Relaxed structures from a DFT study of the etch step (*Ge)2SiCl2 + HCl(g) → (*Ge)SiCl3 + *GeH (HCl breaking the Si-Ge back bond; once the site has reacted with 1 Cl2; Ge in place of three of the site's Si neighbours) on Si(100)-(2×1), with one Cl on each dimer atom

They can include metastable forms and reference structures, such as a clean host or a free molecule. Learned potentials proposed many of the starting structures, and made any amorphous part.

A slab (Cl11Ge3H17Si53), relaxed in r2SCAN+rVV10 with the first 32 atoms held:
84
Lattice="10.8715 0 0 0 10.8715 0 0 0 27.5" pbc="T T F"
H 0.805 0.805 6.004
H 6.24 0.804 6
H 1.913 1.913 6.004
H 7.35 1.914 6
H 3.523 3.523 6.004
H 8.958 3.522 6
H 4.63 4.63 6.004
H 10.068 4.632 6
H 0.804 6.24 6
H 6.241 6.241 6.004
H 1.914 7.35 6
H 7.348 7.348 6.004
H 3.522 8.958 6
H 8.959 8.959 6.004
H 4.632 10.068 6
H 10.066 10.066 6.004
Si 0 0 6.927
Si 5.436 0 6.927
Si 2.718 2.718 6.927
Si 8.154 2.718 6.927
Si 0 5.436 6.927
Si 5.436 5.436 6.927
Si 2.718 8.154 6.927
Si 8.154 8.154 6.927
Si 4.077 1.359 8.286
Si 9.513 1.359 8.286
Si 1.359 4.077 8.286
Si 6.795 4.077 8.286
Si 4.077 6.795 8.286
Si 9.513 6.795 8.286
Si 1.359 9.513 8.286
Si 6.795 9.513 8.286
Si 2.724 0.004 9.627
Si 8.131 0.026 9.639
Si 5.462 2.706 9.644
Si 2.697 5.444 9.646
Si 0.021 8.131 9.636
Si 5.432 8.146 9.623
Si 10.848 2.744 9.661
Si 8.173 5.413 9.667
Si 4.084 4.075 10.942
Si 9.512 9.514 10.909
Si 1.364 1.375 10.955
Si 6.783 6.785 10.966
Si 4.078 9.504 10.975
Si 6.81 1.382 11.074
Si 9.515 4.078 11.12
Si 1.342 6.771 11.063
Si 10.818 0.039 12.24
Si 8.2 8.129 12.248
Si 2.802 2.672 12.287
Si 5.359 5.474 12.306
Si 2.667 8.229 12.351
Si 5.483 10.781 12.359
Si 8.114 2.755 12.537
Si 0.048 5.405 12.526
Si 4.006 1.161 13.64
Si 1.225 9.549 13.642
Ge 4.09 6.953 13.745
Si 6.937 9.484 13.678
Si 9.584 1.344 13.777
Si 6.643 4.21 13.789
Si 9.451 6.812 13.759
Ge 1.571 3.988 13.85
Si 2.199 0.349 14.925
Si 10.35 8.648 14.915
Si 8.702 10.376 14.943
Si 0.564 2.135 15.012
Ge 5.222 2.649 15.029
Si 7.612 5.994 14.997
Si 5.991 7.797 14.959
Si 2.968 5.466 15.224
Cl 6.707 2.059 16.45
Cl 3.487 2.724 16.475
Cl 1.464 5.938 16.529
Cl 4.601 5.46 16.566
Cl 5.607 8.543 16.832
Cl 2.696 10.425 16.751
Cl 8.162 5.537 16.925
Cl 10.74 8.447 16.925
Cl 0.021 2.526 16.956
Cl 8.418 10.548 16.97
H 2.531 7.41 18.305
Cl 2.891 7.965 19.406

A slab (Cl11Ge3H17Si53), relaxed in r2SCAN+rVV10 with the first 32 atoms held:
84
Lattice="10.8715 0 0 0 10.8715 0 0 0 27.5" pbc="T T F"
H 0.805 0.805 6.004
H 6.24 0.804 6
H 1.913 1.913 6.004
H 7.35 1.914 6
H 3.523 3.523 6.004
H 8.958 3.522 6
H 4.63 4.63 6.004
H 10.068 4.632 6
H 0.804 6.24 6
H 6.241 6.241 6.004
H 1.914 7.35 6
H 7.348 7.348 6.004
H 3.522 8.958 6
H 8.959 8.959 6.004
H 4.632 10.068 6
H 10.066 10.066 6.004
Si 0 0 6.927
Si 5.436 0 6.927
Si 2.718 2.718 6.927
Si 8.154 2.718 6.927
Si 0 5.436 6.927
Si 5.436 5.436 6.927
Si 2.718 8.154 6.927
Si 8.154 8.154 6.927
Si 4.077 1.359 8.286
Si 9.513 1.359 8.286
Si 1.359 4.077 8.286
Si 6.795 4.077 8.286
Si 4.077 6.795 8.286
Si 9.513 6.795 8.286
Si 1.359 9.513 8.286
Si 6.795 9.513 8.286
Si 2.724 0.005 9.627
Si 8.13 0.026 9.638
Si 5.461 2.706 9.644
Si 2.698 5.444 9.646
Si 0.021 8.13 9.636
Si 5.431 8.146 9.623
Si 10.849 2.743 9.66
Si 8.173 5.414 9.667
Si 4.083 4.075 10.943
Si 9.511 9.515 10.908
Si 1.365 1.377 10.957
Si 6.781 6.784 10.965
Si 4.078 9.504 10.974
Si 6.81 1.382 11.074
Si 9.517 4.078 11.118
Si 1.343 6.771 11.063
Si 10.818 0.039 12.24
Si 8.198 8.13 12.246
Si 2.799 2.676 12.292
Si 5.359 5.472 12.307
Si 2.667 8.23 12.352
Si 5.48 10.782 12.359
Si 8.115 2.755 12.534
Si 0.051 5.403 12.525
Si 4.003 1.161 13.641
Si 1.222 9.547 13.643
Ge 4.086 6.949 13.746
Si 6.937 9.487 13.678
Si 9.585 1.346 13.774
Si 6.642 4.202 13.787
Si 9.452 6.811 13.751
Ge 1.574 3.996 13.86
Si 2.194 0.349 14.924
Si 5.997 7.787 14.945
Si 10.346 8.643 14.913
Si 8.705 10.378 14.94
Si 0.563 2.14 15.013
Ge 5.218 2.646 15.033
Si 7.618 5.987 14.988
Si 2.973 5.472 15.239
Cl 6.699 2.06 16.458
Cl 3.478 2.716 16.476
Cl 4.645 5.426 16.536
Cl 1.515 5.964 16.565
Cl 2.692 10.414 16.748
Cl 5.618 8.542 16.833
Cl 8.161 5.545 16.921
Cl 10.718 8.423 16.921
Cl 0.014 2.533 16.955
Cl 8.426 10.558 16.969
H 6.077 6.975 18.798
Cl 5.958 6.321 19.896

A slab (Cl11Ge3H17Si53), relaxed in r2SCAN+rVV10 with the first 32 atoms held:
84
Lattice="10.8715 0 0 0 10.8715 0 0 0 27.5" pbc="T T F"
H 0.805 0.805 6.004
H 6.24 0.804 6
H 1.913 1.913 6.004
H 7.35 1.914 6
H 3.523 3.523 6.004
H 8.958 3.522 6
H 4.63 4.63 6.004
H 10.068 4.632 6
H 0.804 6.24 6
H 6.241 6.241 6.004
H 1.914 7.35 6
H 7.348 7.348 6.004
H 3.522 8.958 6
H 8.959 8.959 6.004
H 4.632 10.068 6
H 10.066 10.066 6.004
Si 0 0 6.927
Si 5.436 0 6.927
Si 2.718 2.718 6.927
Si 8.154 2.718 6.927
Si 0 5.436 6.927
Si 5.436 5.436 6.927
Si 2.718 8.154 6.927
Si 8.154 8.154 6.927
Si 4.077 1.359 8.286
Si 9.513 1.359 8.286
Si 1.359 4.077 8.286
Si 6.795 4.077 8.286
Si 4.077 6.795 8.286
Si 9.513 6.795 8.286
Si 1.359 9.513 8.286
Si 6.795 9.513 8.286
Si 2.723 0.006 9.626
Si 8.13 0.026 9.638
Si 5.462 2.705 9.644
Si 2.697 5.444 9.646
Si 0.02 8.13 9.637
Si 5.431 8.148 9.621
Si 10.849 2.744 9.66
Si 8.175 5.413 9.667
Si 4.083 4.073 10.941
Si 9.509 9.514 10.909
Si 1.362 1.375 10.957
Si 6.783 6.786 10.961
Si 4.077 9.507 10.973
Si 6.811 1.382 11.075
Si 9.519 4.079 11.121
Si 1.342 6.77 11.065
Si 10.813 0.04 12.242
Si 8.198 8.127 12.247
Si 2.801 2.671 12.29
Si 5.357 5.477 12.298
Si 2.666 8.233 12.349
Si 5.482 10.781 12.359
Si 8.117 2.756 12.536
Si 0.052 5.403 12.533
Si 4.005 1.16 13.644
Si 1.218 9.547 13.641
Ge 4.093 6.958 13.736
Si 6.935 9.481 13.677
Si 9.583 1.344 13.783
Si 6.645 4.216 13.776
Si 9.451 6.812 13.757
Ge 1.578 3.984 13.862
Si 2.195 0.342 14.924
Si 10.343 8.647 14.918
Si 8.695 10.375 14.946
Si 0.565 2.133 15.021
Ge 5.233 2.653 15.02
Si 7.612 5.995 14.993
Si 5.989 7.795 14.96
Si 2.964 5.488 15.219
Cl 6.778 2.092 16.395
Cl 3.55 2.651 16.542
Cl 4.619 5.412 16.526
Cl 1.495 5.977 16.535
Cl 2.673 10.384 16.744
Cl 5.593 8.527 16.835
Cl 8.159 5.534 16.921
Cl 10.704 8.434 16.928
Cl 0.026 2.522 16.966
Cl 8.38 10.53 16.97
H 4.821 0.999 18.326
Cl 5.219 0.328 19.345

A slab (Cl11Ge3H17Si53), relaxed in r2SCAN+rVV10 with the first 32 atoms held:
84
Lattice="10.8715 0 0 0 10.8715 0 0 0 27.5" pbc="T T F"
H 0.805 0.805 6.004
H 6.24 0.804 6
H 1.913 1.913 6.004
H 7.35 1.914 6
H 3.523 3.523 6.004
H 8.958 3.522 6
H 4.63 4.63 6.004
H 10.068 4.632 6
H 0.804 6.24 6
H 6.241 6.241 6.004
H 1.914 7.35 6
H 7.348 7.348 6.004
H 3.522 8.958 6
H 8.959 8.959 6.004
H 4.632 10.068 6
H 10.066 10.066 6.004
Si 0 0 6.927
Si 5.436 0 6.927
Si 2.718 2.718 6.927
Si 8.154 2.718 6.927
Si 0 5.436 6.927
Si 5.436 5.436 6.927
Si 2.718 8.154 6.927
Si 8.154 8.154 6.927
Si 4.077 1.359 8.286
Si 9.513 1.359 8.286
Si 1.359 4.077 8.286
Si 6.795 4.077 8.286
Si 4.077 6.795 8.286
Si 9.513 6.795 8.286
Si 1.359 9.513 8.286
Si 6.795 9.513 8.286
Si 2.722 0.007 9.625
Si 8.13 0.026 9.639
Si 5.462 2.705 9.643
Si 2.697 5.443 9.648
Si 0.02 8.131 9.637
Si 5.429 8.148 9.624
Si 10.851 2.742 9.664
Si 8.176 5.413 9.663
Si 4.083 4.069 10.942
Si 9.511 9.515 10.909
Si 1.368 1.374 10.964
Si 6.786 6.783 10.957
Si 4.07 9.508 10.973
Si 6.808 1.382 11.074
Si 9.518 4.082 11.118
Si 1.341 6.771 11.064
Si 10.817 0.037 12.245
Si 8.199 8.126 12.242
Si 2.808 2.669 12.302
Si 5.367 5.468 12.293
Si 2.661 8.234 12.352
Si 5.474 10.785 12.358
Si 8.115 2.758 12.531
Si 0.047 5.407 12.53
Si 4.012 1.157 13.667
Ge 4.104 6.953 13.716
Si 1.214 9.544 13.656
Si 6.929 9.482 13.664
Si 9.583 1.352 13.773
Si 6.646 4.209 13.784
Si 9.449 6.817 13.76
Ge 1.57 3.989 13.857
Si 2.188 0.344 14.936
Si 5.99 7.793 14.947
Si 10.326 8.655 14.931
Si 8.683 10.388 14.925
Si 0.558 2.141 15.02
Si 7.612 5.994 14.993
Ge 5.238 2.656 15.052
Si 2.96 5.5 15.192
Cl 6.703 2.193 16.54
Cl 3.466 2.673 16.494
Cl 4.595 5.411 16.529
Cl 1.487 6.085 16.457
Cl 5.582 8.517 16.824
Cl 2.658 10.392 16.759
Cl 8.16 5.554 16.924
Cl 8.341 10.582 16.938
Cl 0.022 2.551 16.96
Cl 10.641 8.46 16.953
H 2.872 3.772 18.666
Cl 2.247 4.274 19.67

A slab (Cl11Ge3H17Si53), relaxed in r2SCAN+rVV10 with the first 32 atoms held:
84
Lattice="10.8715 0 0 0 10.8715 0 0 0 27.5" pbc="T T F"
H 0.805 0.805 6.004
H 6.24 0.804 6
H 1.913 1.913 6.004
H 7.35 1.914 6
H 3.523 3.523 6.004
H 8.958 3.522 6
H 4.63 4.63 6.004
H 10.068 4.632 6
H 0.804 6.24 6
H 6.241 6.241 6.004
H 1.914 7.35 6
H 7.348 7.348 6.004
H 3.522 8.958 6
H 8.959 8.959 6.004
H 4.632 10.068 6
H 10.066 10.066 6.004
Si 0 0 6.927
Si 5.436 0 6.927
Si 2.718 2.718 6.927
Si 8.154 2.718 6.927
Si 0 5.436 6.927
Si 5.436 5.436 6.927
Si 2.718 8.154 6.927
Si 8.154 8.154 6.927
Si 4.077 1.359 8.286
Si 9.513 1.359 8.286
Si 1.359 4.077 8.286
Si 6.795 4.077 8.286
Si 4.077 6.795 8.286
Si 9.513 6.795 8.286
Si 1.359 9.513 8.286
Si 6.795 9.513 8.286
Si 8.144 0.019 9.646
Si 5.457 2.715 9.645
Si 10.852 2.731 9.629
Si 8.121 5.441 9.649
Si 0.043 8.135 9.64
Si 5.417 8.149 9.642
Si 2.749 10.829 9.641
Si 2.701 5.47 9.653
Si 1.359 1.334 10.902
Si 4.088 4.104 10.946
Si 9.542 9.514 10.918
Si 9.477 4.081 11.001
Si 6.736 6.79 11.01
Si 6.79 1.364 11.06
Si 1.391 6.829 11.098
Si 4.074 9.45 11.067
Si 2.729 2.699 12.186
Si 8.174 8.172 12.236
Si 10.812 5.458 12.346
Si 0.033 10.86 12.267
Si 8.167 2.73 12.435
Si 5.357 5.438 12.409
Si 5.456 10.802 12.4
Si 2.738 8.172 12.586
Si 3.968 1.287 13.583
Ge 1.373 4.056 13.585
Si 9.62 1.348 13.683
Si 6.818 4.189 13.727
Si 9.481 6.86 13.679
Si 6.974 9.544 13.708
Si 1.316 9.608 13.825
Ge 4.181 6.833 14.062
H 2.374 5.032 14.19
Si 0.492 2.303 14.911
Ge 5.329 2.715 14.86
Si 10.352 8.648 14.92
Si 8.777 10.443 14.942
Si 2.187 0.612 14.977
Si 7.747 5.958 14.971
Si 6.196 7.801 15.016
Cl 3.722 3.578 16.043
Si 3.268 6.461 16.313
Cl 6.361 1.601 16.367
Cl 2.919 8.456 16.617
Cl 1.483 5.575 16.74
Cl 10.775 2.746 16.826
Cl 8.23 5.351 16.873
Cl 10.5 8.156 16.906
Cl 6.249 8.589 16.92
Cl 2.666 0.537 16.977
Cl 8.793 10.839 16.963
Cl 4.587 5.98 17.798

A slab (Cl11Ge3H17Si53), relaxed in r2SCAN+rVV10 with the first 32 atoms held:
84
Lattice="10.8715 0 0 0 10.8715 0 0 0 27.5" pbc="T T F"
H 0.805 0.805 6.004
H 6.24 0.804 6
H 1.913 1.913 6.004
H 7.35 1.914 6
H 3.523 3.523 6.004
H 8.958 3.522 6
H 4.63 4.63 6.004
H 10.068 4.632 6
H 0.804 6.24 6
H 6.241 6.241 6.004
H 7.348 7.348 6.004
H 1.914 7.35 6
H 3.522 8.958 6
H 8.959 8.959 6.004
H 4.632 10.068 6
H 10.066 10.066 6.004
Si 0 0 6.927
Si 5.436 0 6.927
Si 2.718 2.718 6.927
Si 8.154 2.718 6.927
Si 0 5.436 6.927
Si 5.436 5.436 6.927
Si 2.718 8.154 6.927
Si 8.154 8.154 6.927
Si 4.077 1.359 8.286
Si 9.513 1.359 8.286
Si 1.359 4.077 8.286
Si 6.795 4.077 8.286
Si 4.077 6.795 8.286
Si 9.513 6.795 8.286
Si 1.359 9.513 8.286
Si 6.795 9.513 8.286
Si 2.713 0.033 9.649
Si 8.134 0.011 9.645
Si 0.006 2.737 9.641
Si 5.439 2.697 9.646
Si 8.197 5.404 9.639
Si 0.019 8.111 9.64
Si 5.424 8.172 9.629
Si 2.684 5.453 9.654
Si 4.051 4.066 10.947
Si 6.819 6.791 10.902
Si 9.513 9.483 10.918
Si 1.364 1.418 11.012
Si 4.074 9.549 10.999
Si 6.792 1.366 11.061
Si 9.577 4.082 11.064
Si 1.326 6.765 11.097
Si 5.456 5.422 12.189
Si 10.853 10.851 12.236
Si 8.165 8.119 12.264
Si 2.698 8.215 12.344
Si 8.227 2.7 12.398
Si 2.717 2.796 12.411
Si 5.424 10.859 12.433
Si 10.854 5.415 12.583
Si 6.871 4.185 13.586
Ge 4.099 6.784 13.583
Si 9.483 1.182 13.707
Si 3.967 1.335 13.729
Si 6.805 9.405 13.679
Si 1.295 9.545 13.678
Si 9.417 6.836 13.821
Ge 1.321 3.972 14.06
H 3.114 5.792 14.186
Ge 5.443 2.823 14.863
Si 5.851 7.664 14.911
Si 10.379 8.67 14.917
Si 8.584 10.245 14.934
Si 2.196 0.406 14.972
Si 0.353 1.955 15.017
Si 7.542 5.97 14.977
Cl 4.58 4.442 16.028
Si 1.693 4.879 16.311
Cl 6.549 1.802 16.384
Cl 10.571 5.227 16.624
Cl 2.576 6.665 16.743
Cl 5.399 8.255 16.821
Cl 10.433 1.898 16.92
Cl 10.869 8.522 16.904
Cl 2.802 10.789 16.873
Cl 7.619 5.502 16.979
Cl 8.18 10.229 16.954
Cl 2.189 3.552 17.785
